Relaxed point defects in Hf6N5 (C2/m)

Each is one defect in a periodic cell, named by the atoms that it adds and removes. Nearby atoms may have rearranged, and its site needn't be the most stable one. Unless it was free, the lattice is the bulk crystal's, which may come from another functional.

One interstitial He atom (HeHf12N10), relaxed in r2SCAN with the lattice free:
23
Lattice="5.5804 0 0.0088 0.9219 4.8271 5.2339 13.0046 0 10.4855" pbc="T T T"
N 0.058 0.002 0.004
Hf 3.778 0.002 1.292
N 4.699 1.612 2.608
Hf 5.441 0.002 3.941
He 7.451 0.002 3.855
Hf 2.879 1.76 3.914
Hf 5.642 3.187 3.953
N 9.304 0.002 5.232
N 6.544 1.607 5.229
N 3.761 3.222 5.244
Hf 13.1 0.002 6.564
Hf 10.248 1.659 6.571
Hf 7.457 3.193 6.558
N 8.382 1.572 7.85
N 11.201 3.219 7.85
Hf 14.892 0.002 9.19
Hf 12.144 1.644 9.196
Hf 9.381 3.071 9.157
N 15.844 1.609 10.496
N 13.046 3.225 10.472
Hf 13.959 1.639 11.801
Hf 11.169 3.172 11.805
N 14.884 3.259 13.092

One interstitial B atom (BHf36N30), relaxed in r2SCAN with the lattice free:
67
Lattice="0 9.6103 0 8.3392 -4.8052 0.0072 3.7299 0 -10.4423" pbc="T T T"
Hf 10.201 -1.634 -9.17
Hf 4.648 1.615 -9.153
Hf 10.201 1.634 -9.17
Hf 7.422 3.179 -9.16
Hf 4.675 4.805 -9.196
Hf 10.218 4.805 -9.168
Hf 7.422 6.432 -9.16
Hf 4.648 7.995 -9.153
Hf 7.442 0 -9.142
N 11.122 -3.223 -7.841
N 8.361 -1.582 -7.841
B 5.572 0 -7.844
N 8.361 1.582 -7.841
N 5.572 3.237 -7.844
N 11.122 3.223 -7.841
N 5.572 6.374 -7.844
Hf 9.283 -3.171 -6.511
Hf 6.496 -1.615 -6.535
Hf 3.702 0 -6.546
Hf 9.266 0 -6.513
Hf 6.496 1.615 -6.535
Hf 3.722 3.179 -6.529
Hf 9.283 3.172 -6.511
Hf 6.47 4.805 -6.493
Hf 3.722 6.432 -6.529
N 7.428 -3.199 -5.229
N 10.199 -1.61 -5.228
N 7.423 0 -5.226
N 4.635 1.621 -5.219
N 10.199 1.61 -5.228
N 7.428 3.199 -5.229
N 4.642 4.805 -5.237
N 10.189 4.805 -5.224
N 4.635 7.989 -5.219
Hf 8.335 -1.647 -3.93
Hf 5.59 0 -3.927
Hf 2.761 1.641 -3.934
Hf 8.335 1.647 -3.93
Hf 5.567 3.195 -3.924
Hf 2.822 4.805 -3.944
Hf 8.37 4.805 -3.927
Hf 5.567 6.415 -3.924
Hf 2.761 7.969 -3.934
N 9.269 -3.223 -2.607
N 6.485 -1.582 -2.631
N 6.485 1.582 -2.631
N 3.707 3.213 -2.623
N 9.269 3.223 -2.607
N 3.707 6.397 -2.623
Hf 7.419 -3.158 -1.308
Hf 4.653 -1.641 -1.312
Hf 1.824 0 -1.319
Hf 7.383 0 -1.312
Hf 4.653 1.641 -1.312
Hf 1.847 3.195 -1.322
Hf 7.419 3.158 -1.308
Hf 4.593 4.805 -1.302
Hf 1.847 6.415 -1.322
N 5.555 -3.196 -0.011
N 8.326 -1.606 -0.01
N 5.565 0 -0.015
N 2.779 1.621 -0.027
N 8.326 1.606 -0.01
N 5.555 3.196 -0.011
N 2.772 4.805 -0.009
N 8.33 4.805 -0.013
N 2.779 7.989 -0.027

One interstitial H atom (HHf36N30), relaxed in r2SCAN with the lattice free:
67
Lattice="0 9.5863 0 8.3267 -4.7932 0.0019 3.7309 0 -10.423" pbc="T T T"
Hf 10.2 -1.629 -9.154
Hf 10.2 1.629 -9.154
Hf 7.422 3.157 -9.154
Hf 4.684 4.793 -9.171
Hf 10.238 4.793 -9.16
Hf 7.422 6.429 -9.154
Hf 7.439 0 -9.144
Hf 4.658 1.616 -9.143
Hf 4.658 7.971 -9.143
N 11.116 -3.211 -7.838
N 8.362 -1.582 -7.839
H 5.576 0 -7.84
N 8.362 1.582 -7.839
N 5.576 3.234 -7.84
N 11.116 3.212 -7.838
N 5.576 6.352 -7.84
Hf 9.278 -3.164 -6.523
Hf 6.494 -1.616 -6.536
Hf 3.713 0 -6.535
Hf 9.241 0 -6.517
Hf 6.494 1.616 -6.536
Hf 3.73 3.157 -6.525
Hf 9.278 3.164 -6.523
Hf 6.469 4.793 -6.508
Hf 3.73 6.429 -6.525
N 7.421 -3.179 -5.24
N 10.194 -1.607 -5.237
N 7.429 0 -5.221
N 4.64 1.615 -5.22
N 10.194 1.607 -5.237
N 7.421 3.179 -5.24
N 4.637 4.793 -5.242
N 10.197 4.793 -5.233
N 4.64 7.971 -5.22
Hf 8.332 -1.637 -3.939
Hf 5.593 0 -3.949
Hf 2.78 1.633 -3.944
Hf 8.332 1.637 -3.939
Hf 5.567 3.171 -3.937
Hf 2.82 4.793 -3.947
Hf 8.364 4.793 -3.944
Hf 5.567 6.416 -3.937
Hf 2.78 7.953 -3.944
N 9.265 -3.223 -2.627
N 6.483 -1.57 -2.627
N 6.483 1.57 -2.627
N 3.711 3.213 -2.628
N 9.265 3.223 -2.627
N 3.711 6.374 -2.628
Hf 7.416 -3.156 -1.315
Hf 4.641 -1.633 -1.312
Hf 1.828 0 -1.307
Hf 7.384 0 -1.31
Hf 4.641 1.633 -1.312
Hf 1.854 3.171 -1.319
Hf 7.416 3.156 -1.315
Hf 4.601 4.793 -1.309
Hf 1.854 6.416 -1.319
N 5.554 -3.186 -0.018
N 8.327 -1.614 -0.014
N 5.551 0 -0.021
N 2.781 1.615 -0.036
N 8.327 1.614 -0.014
N 5.554 3.186 -0.018
N 2.784 4.793 -0.014
N 8.319 4.793 -0.033
N 2.781 7.971 -0.036

One interstitial O atom (Hf36N30O), relaxed in r2SCAN with the lattice free:
67
Lattice="0 9.5836 0 8.3219 -4.7918 0.0069 3.7225 0 -10.4455" pbc="T T T"
N 9.311 -0.015 -10.416
N 3.725 3.181 -10.411
N 6.517 4.777 -10.438
N 3.725 6.373 -10.411
Hf 10.161 -1.692 -9.192
Hf 7.439 -0.015 -9.165
Hf 10.161 1.662 -9.192
Hf 4.746 4.777 -9.219
Hf 4.66 1.588 -9.144
Hf 7.421 3.133 -9.146
Hf 10.25 4.777 -9.145
Hf 7.421 6.421 -9.146
Hf 4.66 7.965 -9.144
N 8.394 -1.558 -7.835
N 8.394 1.528 -7.835
N 2.803 1.63 -7.845
N 5.534 3.234 -7.847
O 2.803 4.777 -7.845
N 5.534 6.32 -7.847
N 2.803 7.923 -7.845
Hf 9.268 -3.204 -6.538
Hf 6.507 -1.659 -6.536
Hf 3.678 -0.015 -6.538
Hf 9.182 -0.015 -6.464
Hf 6.507 1.629 -6.536
Hf 3.766 3.099 -6.491
Hf 9.268 3.174 -6.538
Hf 6.489 4.777 -6.518
Hf 3.766 6.454 -6.491
N 1.881 3.181 -5.279
N 4.617 4.777 -5.267
N 1.881 6.373 -5.279
N 7.418 -3.191 -5.213
N 1.889 -0.015 -5.207
N 7.411 -0.015 -5.245
N 4.647 1.577 -5.222
N 7.418 3.161 -5.213
N 4.647 7.976 -5.222
Hf 5.612 -0.015 -3.961
Hf 8.368 4.777 -3.952
Hf 8.337 -1.641 -3.912
Hf 2.77 1.631 -3.93
Hf 8.337 1.611 -3.912
Hf 5.562 3.158 -3.925
Hf 2.816 4.777 -3.916
Hf 5.562 6.396 -3.925
Hf 2.77 7.922 -3.93
N 6.471 -1.61 -2.619
N 0.942 1.542 -2.622
N 6.471 1.579 -2.619
N 3.734 3.182 -2.618
N 3.734 6.371 -2.618
N 0.942 8.011 -2.622
Hf 7.436 -3.161 -1.307
Hf 4.643 -1.634 -1.313
Hf 1.838 -0.015 -1.286
Hf 7.389 -0.015 -1.322
Hf 4.643 1.604 -1.313
Hf 7.436 3.131 -1.307
Hf 1.869 3.151 -1.325
Hf 4.593 4.777 -1.277
Hf 1.869 6.403 -1.325
N 2.787 1.601 -0.025
N 5.559 3.185 -0.015
N 8.316 4.777 -0.03
N 5.559 6.369 -0.015
N 2.787 7.953 -0.025

One interstitial Al atom (AlHf36N30), relaxed in r2SCAN with the lattice free:
67
Lattice="0 9.6624 0 8.3806 -4.8312 0.0014 3.7557 0 -10.4791" pbc="T T T"
Hf 10.209 -1.741 -9.253
Hf 10.209 1.733 -9.253
Hf 4.835 4.827 -9.257
Hf 7.504 -0.004 -9.204
Hf 4.678 1.64 -9.194
Hf 7.474 3.18 -9.204
Hf 10.299 4.827 -9.214
Hf 7.474 6.475 -9.204
Hf 4.678 8.015 -9.194
N 8.366 -1.606 -7.863
N 2.82 1.538 -7.866
N 8.366 1.599 -7.863
N 5.654 3.225 -7.868
Al 2.82 4.827 -7.866
N 5.654 6.43 -7.868
N 2.82 8.117 -7.866
Hf 9.342 -3.192 -6.537
Hf 6.546 -1.651 -6.526
Hf 3.721 -0.004 -6.517
Hf 9.186 -0.004 -6.473
Hf 6.546 1.644 -6.526
Hf 3.812 3.09 -6.478
Hf 9.342 3.184 -6.537
Hf 6.516 4.827 -6.527
Hf 3.812 6.564 -6.478
N 7.472 -3.222 -5.245
N 4.696 -1.586 -5.19
N 7.429 -0.004 -5.194
N 4.696 1.578 -5.19
N 1.871 3.178 -5.208
N 7.472 3.214 -5.245
N 4.705 4.827 -5.201
N 1.871 6.477 -5.208
N 1.884 9.659 -5.248
Hf 2.836 4.827 -3.963
Hf 8.43 4.827 -3.952
Hf 8.373 -1.664 -3.927
Hf 5.642 -0.004 -3.929
Hf 2.801 1.615 -3.922
Hf 8.373 1.656 -3.927
Hf 5.605 3.173 -3.935
Hf 5.605 6.482 -3.935
Hf 2.801 8.039 -3.922
N 3.737 3.239 -2.65
N 3.737 6.416 -2.65
N 6.528 -1.592 -2.601
N 0.942 1.588 -2.626
N 6.528 1.585 -2.601
N 0.942 8.067 -2.626
Hf 7.464 -3.216 -1.33
Hf 4.659 -1.658 -1.317
Hf 1.834 -0.004 -1.299
Hf 7.429 -0.004 -1.289
Hf 4.659 1.651 -1.317
Hf 1.891 3.168 -1.324
Hf 7.464 3.208 -1.33
Hf 4.622 4.827 -1.322
Hf 1.891 6.487 -1.324
N 5.559 -0.004 -0.05
N 5.569 3.245 -0.061
N 2.836 4.827 -0.057
N 5.569 6.41 -0.061
N 8.393 -1.654 -0.043
N 2.793 1.61 -0.007
N 8.393 1.646 -0.043
N 8.38 4.827 -0.004
N 2.793 8.045 -0.007

One interstitial C atom (CHf36N30), relaxed in r2SCAN with the lattice free:
67
Lattice="0 9.6 0 8.3301 -4.8 0.0086 3.7241 0 -10.4281" pbc="T T T"
Hf 10.189 -1.632 -9.151
Hf 10.189 1.632 -9.151
Hf 4.67 4.8 -9.172
Hf 10.198 4.8 -9.154
Hf 7.422 0 -9.126
Hf 4.644 1.607 -9.137
Hf 7.414 3.183 -9.143
Hf 7.414 6.417 -9.143
Hf 4.644 7.993 -9.137
N 11.124 -3.229 -7.829
N 8.336 -1.571 -7.829
C 5.565 0 -7.833
N 8.336 1.571 -7.829
N 5.565 3.21 -7.833
N 11.124 3.229 -7.829
N 5.565 6.39 -7.833
Hf 9.271 -3.168 -6.506
Hf 6.486 -1.607 -6.529
Hf 3.708 0 -6.54
Hf 9.262 0 -6.503
Hf 6.486 1.607 -6.529
Hf 3.715 3.183 -6.523
Hf 9.271 3.168 -6.506
Hf 6.46 4.8 -6.494
Hf 3.715 6.417 -6.523
N 7.413 -3.194 -5.227
N 10.186 -1.61 -5.218
N 7.4 0 -5.232
N 4.632 1.609 -5.227
N 10.186 1.61 -5.218
N 7.413 3.194 -5.227
N 4.642 4.8 -5.223
N 10.187 4.8 -5.228
N 4.632 7.991 -5.227
Hf 8.325 -1.64 -3.926
Hf 5.581 0 -3.91
Hf 2.76 1.637 -3.93
Hf 8.325 1.64 -3.926
Hf 5.555 3.184 -3.923
Hf 2.813 4.8 -3.937
Hf 8.362 4.8 -3.932
Hf 5.555 6.416 -3.923
Hf 2.76 7.963 -3.93
N 9.253 -3.217 -2.605
N 6.482 -1.583 -2.624
N 6.482 1.583 -2.624
N 3.703 3.213 -2.619
N 9.253 3.217 -2.605
N 3.703 6.387 -2.619
Hf 7.41 -3.16 -1.304
Hf 4.646 -1.637 -1.308
Hf 1.825 0 -1.328
Hf 7.374 0 -1.297
Hf 4.646 1.637 -1.308
Hf 1.85 3.184 -1.315
Hf 7.41 3.16 -1.304
Hf 4.592 4.8 -1.301
Hf 1.85 6.416 -1.315
N 5.549 -3.19 -0.011
N 8.323 -1.606 -0.002
N 0.005 0 -0.006
N 5.548 0 -0.001
N 2.774 1.609 -0.011
N 8.323 1.606 -0.002
N 5.549 3.19 -0.011
N 2.764 4.8 -0.015
N 2.774 7.991 -0.011

One interstitial F atom (FHf36N30), relaxed in r2SCAN with the lattice free:
67
Lattice="0 9.599 0 8.3316 -4.7995 0.0013 3.7339 0 -10.4701" pbc="T T T"
N 9.342 -0.026 -10.438
N 3.741 3.175 -10.435
N 3.741 6.371 -10.435
Hf 10.151 -1.77 -9.269
Hf 10.151 1.717 -9.269
Hf 4.843 4.773 -9.306
Hf 7.465 -0.026 -9.192
Hf 4.682 1.581 -9.174
Hf 7.439 3.119 -9.176
Hf 10.285 4.773 -9.173
Hf 7.439 6.428 -9.176
Hf 4.682 7.965 -9.174
N 8.436 -1.564 -7.863
N 8.436 1.511 -7.863
N 2.821 1.639 -7.872
N 5.538 3.236 -7.878
F 2.821 4.773 -7.872
N 5.538 6.311 -7.878
N 2.821 7.908 -7.872
Hf 9.292 -3.218 -6.568
Hf 6.534 -1.681 -6.566
Hf 3.688 -0.026 -6.569
Hf 6.534 1.628 -6.566
Hf 9.292 3.165 -6.568
Hf 3.822 3.029 -6.473
Hf 6.508 4.773 -6.55
Hf 3.822 6.517 -6.473
Hf 9.13 -0.026 -6.436
N 1.901 3.175 -5.308
N 4.631 4.773 -5.304
N 1.901 6.371 -5.308
N 7.442 -3.206 -5.232
N 4.673 -1.609 -5.231
N 7.411 -0.026 -5.247
N 4.673 1.557 -5.231
N 7.442 3.154 -5.232
N 1.905 9.573 -5.222
Hf 5.624 -0.026 -3.965
Hf 2.839 4.773 -3.952
Hf 8.391 4.773 -3.983
Hf 8.361 -1.661 -3.923
Hf 2.778 1.624 -3.938
Hf 8.361 1.609 -3.923
Hf 5.588 3.158 -3.935
Hf 5.588 6.388 -3.935
Hf 2.778 7.922 -3.938
N 6.496 -1.619 -2.634
N 0.954 1.526 -2.636
N 6.496 1.566 -2.634
N 3.744 3.18 -2.637
N 3.744 6.366 -2.637
N 0.954 8.02 -2.636
Hf 7.462 -3.175 -1.333
Hf 4.652 -1.641 -1.337
Hf 1.849 -0.026 -1.288
Hf 7.401 -0.026 -1.319
Hf 4.652 1.588 -1.337
Hf 1.879 3.138 -1.348
Hf 7.462 3.122 -1.333
Hf 4.616 4.773 -1.306
Hf 1.879 6.408 -1.348
N 2.798 1.593 -0.04
N 5.566 3.19 -0.041
N 2.829 4.773 -0.024
N 8.335 4.773 -0.049
N 5.566 6.356 -0.041
N 2.798 7.953 -0.04

One interstitial Li atom (Hf36LiN30), relaxed in r2SCAN with the lattice free:
67
Lattice="0 9.6272 0 8.3526 -4.8136 -0.0018 3.7471 0 -10.4548" pbc="T T T"
Hf 10.219 -1.7 -9.199
Hf 7.51 -0.015 -9.185
Hf 4.668 1.632 -9.173
Hf 10.219 1.669 -9.199
Hf 7.46 3.16 -9.18
Hf 4.765 4.798 -9.21
Hf 10.277 4.798 -9.194
Hf 7.46 6.437 -9.18
Hf 4.668 7.965 -9.173
N 8.359 -1.614 -7.851
N 2.821 1.53 -7.852
N 8.359 1.583 -7.851
N 5.637 3.2 -7.855
Li 2.821 4.798 -7.852
N 5.637 6.397 -7.855
N 2.821 8.067 -7.852
Hf 9.327 -3.181 -6.533
Hf 6.535 -1.654 -6.526
Hf 3.718 -0.015 -6.512
Hf 9.23 -0.015 -6.496
Hf 6.535 1.623 -6.526
Hf 3.776 3.114 -6.506
Hf 9.327 3.151 -6.533
Hf 6.486 4.798 -6.521
Hf 3.776 6.483 -6.506
N 4.681 -1.618 -5.214
N 7.437 -0.015 -5.213
N 4.681 1.588 -5.214
N 1.878 3.163 -5.209
N 7.456 3.19 -5.245
N 4.692 4.798 -5.204
N 10.228 4.798 -5.249
N 1.878 6.434 -5.209
N 7.456 6.407 -5.245
Hf 2.837 4.798 -3.964
Hf 8.411 4.798 -3.954
Hf 8.361 -1.665 -3.935
Hf 5.628 -0.015 -3.938
Hf 2.805 1.607 -3.925
Hf 8.361 1.635 -3.935
Hf 5.59 3.151 -3.935
Hf 5.59 6.446 -3.935
Hf 2.805 7.99 -3.925
N 6.518 -1.593 -2.614
N 0.948 1.569 -2.624
N 6.518 1.563 -2.614
N 3.73 3.221 -2.637
N 3.73 6.376 -2.637
N 0.948 8.028 -2.624
Hf 7.443 -3.206 -1.325
Hf 4.658 -1.662 -1.315
Hf 1.838 -0.015 -1.296
Hf 7.411 -0.015 -1.286
Hf 4.658 1.632 -1.315
Hf 1.887 3.149 -1.316
Hf 7.443 3.176 -1.325
Hf 4.621 4.798 -1.312
Hf 1.887 6.448 -1.316
N 5.557 -0.015 -0.047
N 2.793 1.594 -0.005
N 0.018 3.163 -0.039
N 5.568 3.195 -0.037
N 2.812 4.798 -0.037
N 0.018 6.434 -0.039
N 5.568 6.402 -0.037
N 2.793 8.003 -0.005
N 0.02 9.612 -0.002
